Relaxed structures from a DFT study of Ta at the Σ5 (310)[001] symmetric tilt grain boundary in fcc Rh

They can include metastable forms and reference structures, such as a clean host or a free molecule. Learned potentials proposed many of the starting structures, and made any amorphous part.

A periodic cell (Rh151Ta), relaxed in r2SCAN with the first 24 atoms held:
152
Lattice="7.6012 6.0093 0 -7.6012 6.0093 0 0 0 23.541" pbc="T T T"
Rh -1.9 2.79 0.584
Rh 1.9 2.79 0.584
Rh -1.9 8.799 0.584
Rh 1.9 8.799 0.584
Rh 0 0.885 0.99
Rh -3.801 6.894 0.99
Rh 0 6.894 0.99
Rh 3.801 6.894 0.99
Rh -5.701 5.105 1.767
Rh -1.9 5.105 1.767
Rh 1.9 5.105 1.767
Rh 5.701 5.105 1.767
Rh -1.9 2.1 21.774
Rh 1.9 2.1 21.774
Rh -1.9 8.109 21.774
Rh 1.9 8.109 21.774
Rh -3.8 3.89 22.551
Rh 0 3.889 22.551
Rh 3.8 3.89 22.551
Rh 0 9.899 22.551
Rh -5.701 5.795 22.957
Rh -1.9 5.795 22.957
Rh 1.9 5.794 22.957
Rh 5.701 5.795 22.957
Rh -3.801 3.298 2.264
Rh 0.001 3.303 2.26
Rh 3.801 3.296 2.269
Rh -0.001 9.312 2.26
Rh -1.893 1.504 2.853
Rh 1.901 1.502 2.856
Rh -1.897 7.512 2.856
Rh 1.894 7.513 2.854
Rh -3.801 5.696 3.485
Rh 0.001 5.691 3.486
Rh 3.8 5.713 3.458
Rh -0.002 11.7 3.485
Rh -1.901 3.891 4.108
Rh 1.901 3.892 4.112
Rh -1.903 9.901 4.112
Rh 1.9 9.9 4.107
Rh -0.013 2.093 4.667
Rh -3.8 8.105 4.69
Rh 0.015 8.102 4.667
Rh 3.801 8.098 4.686
Rh -5.7 6.314 5.264
Rh -1.904 6.313 5.264
Rh 1.901 6.309 5.264
Rh 5.699 6.309 5.263
Rh -3.802 4.478 5.876
Rh -0.002 4.508 5.888
Rh 3.799 4.493 5.889
Rh -0.002 10.518 5.888
Rh -1.898 2.689 6.507
Rh 1.902 2.696 6.507
Rh -1.905 8.706 6.509
Rh 1.893 8.698 6.507
Rh 0.017 0.917 7.081
Rh -3.805 6.915 7.091
Rh -0.024 6.926 7.08
Rh 3.797 6.906 7.085
Rh -5.706 5.117 7.659
Rh -1.9 5.117 7.66
Rh 1.911 5.111 7.661
Rh 5.686 5.111 7.661
Rh -3.803 3.311 8.289
Rh 0.001 3.312 8.286
Rh -0.005 9.322 8.285
Ta 3.797 3.303 8.374
Rh 1.897 1.503 8.923
Rh -1.904 7.512 8.923
Rh 1.898 7.508 8.92
Rh 5.698 7.508 8.92
Rh -3.803 5.712 9.51
Rh 0.018 5.706 9.511
Rh 3.798 5.724 9.501
Rh -0.023 11.714 9.512
Rh -1.897 3.907 9.998
Rh 1.855 3.916 10.03
Rh -1.861 9.924 10.03
Rh 1.892 9.916 9.998
Rh -0.007 2.106 10.792
Rh -3.802 8.111 10.795
Rh 0.004 8.115 10.789
Rh 3.799 8.187 10.825
Rh -5.715 6.21 11.193
Rh -1.892 6.21 11.193
Rh 1.907 6.242 11.196
Rh 5.689 6.241 11.196
Rh -1.897 3.228 12.361
Rh 1.898 3.208 12.375
Rh -1.904 9.217 12.375
Rh 1.89 9.237 12.361
Rh -3.807 5.122 12.761
Rh 0.005 5.12 12.766
Rh 3.794 5.118 12.768
Rh -0.018 11.129 12.765
Rh -5.707 6.906 13.543
Rh -1.904 6.906 13.543
Rh 1.899 6.915 13.546
Rh 5.692 6.915 13.546
Rh -0.006 2.707 14.047
Rh -0.002 8.716 14.048
Rh 3.797 8.72 14.041
Rh -3.805 8.716 14.052
Rh -1.902 4.505 14.63
Rh 1.898 4.505 14.63
Rh 5.694 4.506 14.63
Rh 1.893 10.514 14.629
Rh -0.005 0.31 15.258
Rh -3.804 6.316 15.257
Rh -0.001 6.319 15.258
Rh 3.798 6.321 15.26
Rh -1.903 2.116 15.887
Rh 1.899 2.114 15.886
Rh -1.901 8.123 15.886
Rh 1.9 8.125 15.887
Rh -3.803 3.911 16.461
Rh -0.001 3.91 16.462
Rh 3.798 3.911 16.465
Rh -0.003 9.919 16.462
Rh -5.705 5.701 17.038
Rh -1.903 5.702 17.038
Rh 1.897 5.701 17.039
Rh 5.698 5.701 17.039
Rh -0.003 1.501 17.66
Rh -3.803 7.51 17.659
Rh -0.002 7.51 17.66
Rh 3.799 7.511 17.661
Rh -1.902 3.311 18.282
Rh 1.899 3.311 18.282
Rh -1.901 9.32 18.282
Rh 1.899 9.32 18.283
Rh -3.803 5.102 18.858
Rh -0.003 5.102 18.859
Rh 3.798 5.102 18.859
Rh -0.003 11.111 18.858
Rh -5.705 6.898 19.433
Rh -1.904 6.897 19.433
Rh 1.897 6.897 19.433
Rh 5.697 6.897 19.433
Rh -0.002 2.693 20.061
Rh -3.803 8.702 20.061
Rh -0.002 8.702 20.061
Rh 3.799 8.703 20.061
Rh -5.701 4.508 20.69
Rh -1.901 4.508 20.69
Rh 1.9 4.508 20.69
Rh 5.701 4.508 20.69
Rh -0.001 0.294 21.275
Rh -3.801 6.304 21.275
Rh -0.001 6.304 21.276
Rh 3.8 6.304 21.275

A periodic cell (Rh151Ta), relaxed in r2SCAN with the first 24 atoms held:
152
Lattice="7.6012 6.0093 0 -7.6012 6.0093 0 0 0 23.541" pbc="T T T"
Rh -1.9 2.79 0.584
Rh 1.9 2.79 0.584
Rh -1.9 8.799 0.584
Rh 1.9 8.799 0.584
Rh 0 0.885 0.99
Rh -3.801 6.894 0.99
Rh 0 6.894 0.99
Rh 3.801 6.894 0.99
Rh -5.701 5.105 1.767
Rh -1.9 5.105 1.767
Rh 1.9 5.105 1.767
Rh 5.701 5.105 1.767
Rh -1.9 2.1 21.774
Rh 1.9 2.1 21.774
Rh -1.9 8.109 21.774
Rh 1.9 8.109 21.774
Rh -3.8 3.89 22.551
Rh 0 3.889 22.551
Rh 3.8 3.89 22.551
Rh 0 9.899 22.551
Rh -5.701 5.795 22.957
Rh -1.9 5.795 22.957
Rh 1.9 5.794 22.957
Rh 5.701 5.795 22.957
Rh -3.801 3.297 2.266
Rh 0.001 3.297 2.261
Rh 3.801 3.297 2.266
Rh 0 9.306 2.261
Rh -1.898 1.501 2.85
Rh -5.698 7.508 2.851
Rh -1.901 7.508 2.851
Rh 1.9 7.51 2.85
Rh -3.801 5.689 3.482
Rh -0.002 5.691 3.481
Rh 3.8 5.695 3.483
Rh 0 11.7 3.48
Rh -1.898 3.885 4.108
Rh 1.901 3.885 4.108
Rh -1.902 9.894 4.108
Rh 1.897 9.894 4.107
Rh 0.005 2.09 4.679
Rh -3.801 8.095 4.686
Rh -0.005 8.099 4.68
Rh 3.8 8.099 4.68
Rh -5.702 6.305 5.264
Rh -1.901 6.306 5.264
Rh 1.895 6.307 5.257
Rh 5.704 6.307 5.255
Rh -3.802 4.493 5.885
Rh 0.001 4.49 5.884
Rh 3.799 4.503 5.866
Rh -0.005 10.5 5.885
Rh -1.9 2.681 6.497
Rh 1.903 2.681 6.509
Rh -1.909 8.691 6.51
Rh 1.895 8.692 6.497
Rh -0.012 0.889 7.065
Rh -3.804 6.903 7.086
Rh 0.005 6.898 7.064
Rh 3.796 6.892 7.075
Rh -5.697 5.105 7.657
Rh -1.91 5.105 7.657
Rh 1.907 5.094 7.652
Rh 5.687 5.096 7.651
Rh -3.804 3.26 8.269
Rh 0.002 3.298 8.282
Rh 3.797 3.281 8.33
Rh -0.007 9.307 8.283
Rh -5.681 7.496 8.936
Rh -1.929 7.495 8.938
Rh 1.89 7.48 8.909
Rh 5.702 7.48 8.909
Rh -3.804 5.694 9.507
Rh -0.013 5.715 9.468
Rh 3.797 5.691 9.508
Rh 0.006 11.723 9.468
Rh -1.908 3.874 9.979
Rh 1.896 3.89 9.998
Rh -1.904 9.9 9.997
Rh 1.902 9.884 9.98
Rh 0.003 2.109 10.775
Rh -0.007 8.118 10.774
Rh 3.8 8.107 10.781
Ta -3.802 8.031 10.942
Rh -5.739 6.174 11.189
Rh -1.868 6.171 11.188
Rh 1.882 6.209 11.186
Rh 5.713 6.209 11.185
Rh -1.9 3.24 12.35
Rh 1.863 3.245 12.364
Rh 1.895 9.246 12.351
Rh -1.87 9.255 12.364
Rh -3.807 5.148 12.762
Rh 3.795 5.125 12.753
Rh -0.015 5.152 12.805
Rh 0.003 11.162 12.803
Rh -5.701 6.931 13.541
Rh -1.909 6.931 13.54
Rh 1.896 6.926 13.537
Rh 5.696 6.927 13.536
Rh -3.804 8.725 14.009
Rh 3.798 8.732 14.037
Rh -0.014 2.724 14.056
Rh 0.007 8.732 14.056
Rh -5.701 4.52 14.629
Rh -1.91 4.52 14.63
Rh 1.903 4.52 14.637
Rh 5.691 4.521 14.636
Rh -0.002 0.325 15.258
Rh -3.803 6.338 15.259
Rh -0.004 6.334 15.259
Rh 3.798 6.33 15.253
Rh -1.904 2.126 15.886
Rh 1.903 2.132 15.885
Rh -1.905 8.142 15.884
Rh 1.902 8.136 15.886
Rh -3.802 3.922 16.459
Rh -0.001 3.923 16.462
Rh 3.799 3.926 16.463
Rh -0.002 9.932 16.462
Rh -5.703 5.714 17.035
Rh -1.904 5.714 17.036
Rh 1.898 5.714 17.041
Rh 5.699 5.713 17.041
Rh -0.001 1.512 17.66
Rh -3.803 7.523 17.66
Rh -0.003 7.522 17.66
Rh 3.798 7.52 17.658
Rh -1.901 3.32 18.281
Rh 1.898 3.32 18.281
Rh -1.901 9.329 18.282
Rh 1.899 9.329 18.282
Rh -3.803 5.109 18.857
Rh -0.003 5.11 18.859
Rh 3.798 5.111 18.861
Rh -0.002 11.119 18.859
Rh -5.704 6.903 19.432
Rh -1.904 6.903 19.432
Rh 1.895 6.904 19.433
Rh 5.699 6.904 19.433
Rh -0.002 2.699 20.063
Rh -3.802 8.708 20.062
Rh -0.002 8.708 20.064
Rh 3.799 8.707 20.061
Rh -5.701 4.512 20.689
Rh -1.901 4.511 20.689
Rh 1.9 4.511 20.69
Rh 5.701 4.512 20.69
Rh 0 0.298 21.276
Rh -3.801 6.306 21.274
Rh -0.001 6.307 21.277
Rh 3.8 6.305 21.273

A periodic cell (Rh151Ta), relaxed in r2SCAN with the first 24 atoms held:
152
Lattice="7.6012 6.0093 0 -7.6012 6.0093 0 0 0 23.541" pbc="T T T"
Rh -1.9 2.79 0.584
Rh 1.9 2.79 0.584
Rh -1.9 8.799 0.584
Rh 1.9 8.799 0.584
Rh 0 0.885 0.99
Rh -3.801 6.894 0.99
Rh 0 6.894 0.99
Rh 3.801 6.894 0.99
Rh -5.701 5.105 1.767
Rh -1.9 5.105 1.767
Rh 1.9 5.105 1.767
Rh 5.701 5.105 1.767
Rh -1.9 2.1 21.774
Rh 1.9 2.1 21.774
Rh -1.9 8.109 21.774
Rh 1.9 8.109 21.774
Rh -3.8 3.89 22.551
Rh 0 3.889 22.551
Rh 3.8 3.89 22.551
Rh 0 9.899 22.551
Rh -5.701 5.795 22.957
Rh -1.9 5.795 22.957
Rh 1.9 5.794 22.957
Rh 5.701 5.795 22.957
Rh -3.801 3.3 2.268
Rh 0 3.3 2.265
Rh 3.8 3.299 2.267
Rh 0.001 9.308 2.265
Rh -1.9 1.504 2.852
Rh 1.9 1.504 2.851
Rh -1.898 7.514 2.852
Rh 1.902 7.513 2.852
Rh -3.802 5.699 3.479
Rh 0.002 5.701 3.478
Rh 3.8 5.697 3.485
Rh -0.005 11.71 3.478
Rh -1.897 3.896 4.108
Rh 1.899 3.894 4.112
Rh -1.9 9.904 4.112
Rh 1.895 9.905 4.109
Rh -0.004 2.095 4.688
Rh -3.8 8.106 4.685
Rh 0.003 8.105 4.689
Rh 3.8 8.121 4.66
Rh -5.705 6.317 5.257
Rh -1.899 6.316 5.257
Rh 1.906 6.319 5.268
Rh 5.693 6.318 5.269
Rh -3.803 4.504 5.884
Rh -0.013 4.506 5.87
Rh 3.799 4.507 5.889
Rh 0.009 10.516 5.87
Rh -1.909 2.694 6.502
Rh 1.901 2.698 6.503
Rh -1.907 8.707 6.504
Rh 1.903 8.704 6.504
Rh -0.003 0.911 7.084
Rh -3.804 6.892 7.07
Rh -0.004 6.921 7.084
Rh 3.797 6.904 7.117
Rh -5.709 5.113 7.656
Rh -1.9 5.113 7.655
Rh 1.907 5.123 7.663
Rh 5.687 5.123 7.664
Rh -3.804 3.314 8.293
Rh 0.012 3.332 8.275
Rh 3.796 3.316 8.292
Rh -0.019 9.342 8.276
Rh 1.899 1.507 8.911
Rh -1.908 7.516 8.912
Rh 1.909 7.505 8.919
Rh 5.685 7.505 8.919
Rh -3.804 5.719 9.501
Rh -0.004 5.721 9.498
Rh -0.003 11.73 9.499
Ta 3.797 5.727 9.62
Rh -1.893 3.915 10.005
Rh 1.885 3.92 10.012
Rh -1.894 9.931 10.012
Rh 1.887 9.924 10.006
Rh -0.012 2.112 10.772
Rh -3.803 8.145 10.772
Rh 0.008 8.123 10.771
Rh 3.797 8.166 10.798
Rh -5.707 6.231 11.187
Rh -1.9 6.231 11.188
Rh 1.835 6.255 11.212
Rh 5.758 6.255 11.211
Rh -1.89 3.204 12.361
Rh 1.891 3.205 12.362
Rh -1.897 9.213 12.362
Rh 1.885 9.213 12.361
Rh 3.795 5.115 12.721
Rh -3.807 5.111 12.752
Rh -0.017 5.092 12.782
Rh 0.006 11.1 12.78
Rh -5.705 6.899 13.544
Rh -1.906 6.898 13.544
Rh 1.904 6.9 13.568
Rh 5.689 6.899 13.567
Rh -0.002 2.693 14.05
Rh -3.804 8.71 14.039
Rh 3.798 8.709 14.039
Rh -0.005 8.701 14.05
Rh -1.909 4.493 14.63
Rh 1.901 4.493 14.626
Rh -1.91 10.503 14.626
Rh 1.899 10.502 14.63
Rh -0.001 0.299 15.261
Rh -3.804 6.31 15.257
Rh -0.004 6.308 15.261
Rh 3.798 6.311 15.265
Rh -1.901 2.11 15.893
Rh 1.902 2.106 15.886
Rh -1.903 8.115 15.886
Rh 1.9 8.12 15.893
Rh -3.803 3.903 16.463
Rh -0.002 3.902 16.462
Rh 3.799 3.903 16.46
Rh -0.001 9.912 16.463
Rh -5.703 5.694 17.039
Rh -1.904 5.694 17.039
Rh 1.896 5.694 17.039
Rh 5.699 5.694 17.038
Rh -0.001 1.495 17.662
Rh -3.803 7.505 17.659
Rh -0.003 7.505 17.662
Rh 3.799 7.505 17.664
Rh -1.901 3.306 18.283
Rh 1.899 3.305 18.281
Rh -1.901 9.315 18.282
Rh 1.898 9.316 18.283
Rh -3.803 5.098 18.86
Rh -0.003 5.098 18.86
Rh 3.798 5.097 18.857
Rh -0.002 11.107 18.86
Rh -5.704 6.893 19.434
Rh -1.904 6.894 19.433
Rh 1.897 6.893 19.434
Rh 5.698 6.893 19.434
Rh -0.001 2.69 20.062
Rh -3.802 8.699 20.061
Rh -0.002 8.7 20.062
Rh 3.799 8.698 20.061
Rh -5.701 4.506 20.691
Rh -1.901 4.505 20.691
Rh 1.9 4.505 20.689
Rh 5.701 4.506 20.69
Rh 0 0.292 21.275
Rh -3.801 6.302 21.276
Rh -0.001 6.302 21.276
Rh 3.8 6.302 21.275

A periodic cell (Rh151Ta), relaxed in r2SCAN with the first 24 atoms held:
152
Lattice="7.6012 6.0093 0 -7.6012 6.0093 0 0 0 23.541" pbc="T T T"
Rh -1.9 2.79 0.584
Rh 1.9 2.79 0.584
Rh -1.9 8.799 0.584
Rh 1.9 8.799 0.584
Rh 0 0.885 0.99
Rh -3.801 6.894 0.99
Rh 0 6.894 0.99
Rh 3.801 6.894 0.99
Rh -5.701 5.105 1.767
Rh -1.9 5.105 1.767
Rh 1.9 5.105 1.767
Rh 5.701 5.105 1.767
Rh -1.9 2.1 21.774
Rh 1.9 2.1 21.774
Rh -1.9 8.109 21.774
Rh 1.9 8.109 21.774
Rh -3.8 3.89 22.551
Rh 0 3.889 22.551
Rh 3.8 3.89 22.551
Rh 0 9.899 22.551
Rh -5.701 5.795 22.957
Rh -1.9 5.795 22.957
Rh 1.9 5.794 22.957
Rh 5.701 5.795 22.957
Rh -3.801 3.295 2.265
Rh 0 3.297 2.266
Rh 3.8 3.296 2.264
Rh 0 9.306 2.264
Rh -5.698 7.51 2.849
Rh 1.9 7.509 2.849
Rh -1.9 1.502 2.851
Rh -1.899 7.508 2.852
Rh -3.803 5.691 3.484
Rh 0.001 5.692 3.484
Rh 3.799 5.691 3.479
Rh 0 11.701 3.48
Rh -1.901 3.888 4.113
Rh 1.902 3.881 4.11
Rh -1.901 9.908 4.091
Rh 1.896 9.889 4.11
Rh 0 2.09 4.684
Rh -3.801 8.096 4.685
Rh 0 8.096 4.686
Rh 3.801 8.099 4.683
Rh -5.719 6.3 5.241
Rh 1.918 6.301 5.242
Rh -1.902 6.306 5.262
Rh 5.699 6.303 5.261
Rh -3.802 4.495 5.884
Rh -0.003 4.495 5.885
Rh 3.798 4.49 5.887
Rh -0.002 10.499 5.886
Rh -1.903 2.661 6.496
Rh 1.9 2.688 6.507
Rh -1.902 8.683 6.496
Rh 1.895 8.697 6.508
Rh 0.003 0.887 7.083
Rh -3.8 6.902 7.09
Rh -0.008 6.901 7.091
Rh 3.79 6.896 7.084
Rh -5.689 5.118 7.652
Rh -1.904 5.111 7.665
Rh 1.882 5.118 7.652
Rh 5.698 5.097 7.658
Rh -3.814 3.296 8.284
Rh 0.007 3.296 8.284
Rh 3.813 3.293 8.297
Rh -0.017 9.303 8.296
Rh -5.7 7.489 8.921
Ta -1.903 7.493 8.947
Rh 1.891 7.488 8.921
Rh 5.697 7.494 8.912
Rh -3.8 5.693 9.508
Rh -0.008 5.692 9.509
Rh 3.802 5.702 9.499
Rh -0.007 11.713 9.5
Rh -1.904 3.882 9.989
Rh 1.93 3.877 10.007
Rh -1.903 9.927 10.008
Rh 1.865 9.887 10.007
Rh 0.009 2.118 10.781
Rh -3.801 8.076 10.8
Rh -0.004 8.076 10.799
Rh 3.788 8.127 10.782
Rh -5.72 6.198 11.189
Rh -1.904 6.158 11.215
Rh 1.914 6.196 11.188
Rh 5.697 6.251 11.202
Rh -1.904 3.231 12.354
Rh 1.879 3.249 12.367
Rh -1.904 9.237 12.357
Rh 1.913 9.258 12.367
Rh -3.815 5.137 12.781
Rh 0.001 5.138 12.781
Rh 3.801 5.133 12.769
Rh -0.015 11.142 12.768
Rh -5.709 6.929 13.535
Rh -1.905 6.928 13.549
Rh 1.899 6.929 13.535
Rh 5.696 6.93 13.55
Rh -0.009 2.724 14.049
Rh -3.809 8.731 14.036
Rh 0.001 8.731 14.037
Rh 3.802 8.733 14.049
Rh -5.709 4.522 14.637
Rh -1.905 4.518 14.63
Rh 1.898 4.521 14.637
Rh 5.697 4.513 14.628
Rh -0.004 0.323 15.258
Rh -3.805 6.332 15.257
Rh -0.002 6.333 15.257
Rh 3.798 6.332 15.258
Rh -1.902 2.128 15.891
Rh 1.899 2.126 15.884
Rh -1.902 8.139 15.888
Rh 1.9 8.135 15.884
Rh -3.803 3.922 16.463
Rh -0.002 3.922 16.464
Rh 3.798 3.92 16.46
Rh -0.002 9.929 16.461
Rh -5.705 5.712 17.039
Rh -1.904 5.712 17.038
Rh 1.897 5.712 17.039
Rh 5.698 5.71 17.037
Rh -0.002 1.51 17.66
Rh -3.804 7.52 17.659
Rh -0.002 7.52 17.659
Rh 3.798 7.519 17.66
Rh -1.902 3.318 18.284
Rh 1.899 3.318 18.281
Rh -1.902 9.327 18.281
Rh 1.899 9.328 18.282
Rh -3.803 5.108 18.859
Rh -0.003 5.109 18.859
Rh 3.798 5.108 18.858
Rh -0.003 11.117 18.858
Rh -5.704 6.903 19.433
Rh -1.904 6.902 19.433
Rh 1.896 6.902 19.433
Rh 5.697 6.902 19.432
Rh -0.001 2.697 20.062
Rh -3.803 8.706 20.062
Rh -0.002 8.707 20.062
Rh 3.799 8.707 20.062
Rh -5.701 4.51 20.69
Rh -1.901 4.511 20.69
Rh 1.9 4.511 20.689
Rh 5.701 4.51 20.69
Rh -0.001 0.297 21.275
Rh -3.801 6.307 21.276
Rh -0.001 6.306 21.276
Rh 3.8 6.306 21.275

A periodic cell (Rh151Ta), relaxed in r2SCAN with the first 24 atoms held:
152
Lattice="7.6012 6.0093 0 -7.6012 6.0093 0 0 0 23.541" pbc="T T T"
Rh -1.9 2.79 0.584
Rh 1.9 2.79 0.584
Rh -1.9 8.799 0.584
Rh 1.9 8.799 0.584
Rh 0 0.885 0.99
Rh -3.801 6.894 0.99
Rh 0 6.894 0.99
Rh 3.801 6.894 0.99
Rh -5.701 5.105 1.767
Rh -1.9 5.105 1.767
Rh 1.9 5.105 1.767
Rh 5.701 5.105 1.767
Rh -1.9 2.1 21.774
Rh 1.9 2.1 21.774
Rh -1.9 8.109 21.774
Rh 1.9 8.109 21.774
Rh -3.8 3.89 22.551
Rh 0 3.889 22.551
Rh 3.8 3.89 22.551
Rh 0 9.899 22.551
Rh -5.701 5.795 22.957
Rh -1.9 5.795 22.957
Rh 1.9 5.794 22.957
Rh 5.701 5.795 22.957
Rh -3.8 3.301 2.263
Rh -0.001 3.301 2.263
Rh 3.801 3.299 2.265
Rh 0 9.309 2.265
Rh -1.899 1.507 2.86
Rh 1.901 1.504 2.851
Rh -1.898 7.512 2.854
Rh 1.902 7.512 2.85
Rh -3.802 5.7 3.479
Rh 0 5.7 3.48
Rh 3.802 5.698 3.48
Rh -0.002 11.707 3.48
Rh -1.901 3.9 4.106
Rh 1.902 3.896 4.104
Rh -1.901 9.9 4.112
Rh 1.898 9.905 4.104
Rh 0.002 2.101 4.683
Rh -3.802 8.108 4.688
Rh 0.003 8.108 4.688
Rh 3.799 8.11 4.683
Rh 5.7 6.326 5.245
Rh -5.705 6.311 5.264
Rh -1.901 6.322 5.264
Rh 1.902 6.311 5.264
Rh -3.804 4.512 5.882
Rh 0 4.512 5.881
Rh 3.799 4.505 5.888
Rh -0.001 10.514 5.889
Rh -1.903 2.702 6.502
Rh 1.877 2.693 6.476
Rh -1.903 8.71 6.513
Rh 1.921 8.702 6.477
Rh -0.003 0.907 7.081
Rh -3.804 6.921 7.084
Rh -0.004 6.921 7.084
Rh 3.796 6.916 7.082
Rh -1.903 5.104 7.649
Rh -5.709 5.124 7.662
Rh 1.903 5.124 7.662
Rh 5.698 5.115 7.656
Rh -3.814 3.316 8.285
Rh 0.008 3.317 8.285
Rh 3.815 3.319 8.312
Rh -0.02 9.329 8.313
Rh -1.905 1.509 8.907
Rh 1.926 1.524 8.909
Rh -1.904 7.51 8.917
Rh 1.866 7.533 8.909
Rh -3.813 5.715 9.503
Rh 0.005 5.714 9.505
Rh 3.81 5.734 9.504
Rh -0.015 11.745 9.504
Rh -1.903 3.909 9.997
Rh 1.911 3.917 10.007
Rh 1.883 9.926 10.007
Ta -1.901 9.949 10.067
Rh 0.017 2.144 10.766
Rh -3.788 8.12 10.796
Rh -0.016 8.118 10.795
Rh 3.781 8.154 10.765
Rh -5.722 6.224 11.191
Rh -1.904 6.218 11.186
Rh 1.916 6.224 11.192
Rh 5.698 6.295 11.196
Rh -1.904 3.211 12.354
Rh 1.892 3.209 12.358
Rh -1.905 9.216 12.405
Rh 1.902 9.218 12.358
Rh -3.809 5.111 12.758
Rh -0.006 5.112 12.757
Rh 3.801 5.108 12.754
Rh -0.015 11.117 12.752
Rh -5.708 6.902 13.542
Rh -1.906 6.883 13.547
Rh 1.897 6.902 13.543
Rh 5.696 6.905 13.565
Rh -0.006 2.701 14.044
Rh -3.816 8.703 14.049
Rh 0.008 8.704 14.049
Rh 3.798 8.711 14.044
Rh -1.905 4.488 14.633
Rh 1.898 4.498 14.624
Rh 5.697 4.504 14.643
Rh 1.892 10.507 14.624
Rh -0.002 0.302 15.259
Rh -3.805 6.309 15.256
Rh -0.002 6.309 15.256
Rh 3.796 6.311 15.259
Rh -1.902 2.112 15.893
Rh 1.896 2.106 15.887
Rh -1.902 8.117 15.882
Rh 1.902 8.115 15.888
Rh -3.805 3.903 16.462
Rh 0 3.904 16.462
Rh 3.797 3.903 16.462
Rh -0.001 9.912 16.462
Rh -5.704 5.693 17.038
Rh -1.904 5.696 17.037
Rh 1.896 5.694 17.038
Rh 5.697 5.698 17.044
Rh -0.002 1.496 17.662
Rh -3.804 7.505 17.658
Rh -0.002 7.505 17.658
Rh 3.798 7.505 17.662
Rh -1.902 3.307 18.283
Rh 1.899 3.306 18.283
Rh -1.902 9.315 18.28
Rh 1.899 9.316 18.284
Rh -3.803 5.098 18.858
Rh -0.003 5.098 18.858
Rh 3.797 5.098 18.86
Rh -0.003 11.107 18.86
Rh -5.704 6.894 19.433
Rh -1.904 6.894 19.432
Rh 1.895 6.893 19.433
Rh 5.697 6.894 19.434
Rh -0.002 2.69 20.061
Rh -3.802 8.699 20.061
Rh -0.002 8.699 20.061
Rh 3.799 8.7 20.061
Rh -5.701 4.506 20.69
Rh -1.9 4.507 20.69
Rh 1.9 4.506 20.69
Rh 5.7 4.506 20.69
Rh 0 0.293 21.275
Rh -3.801 6.303 21.275
Rh -0.001 6.303 21.276
Rh 3.8 6.302 21.276
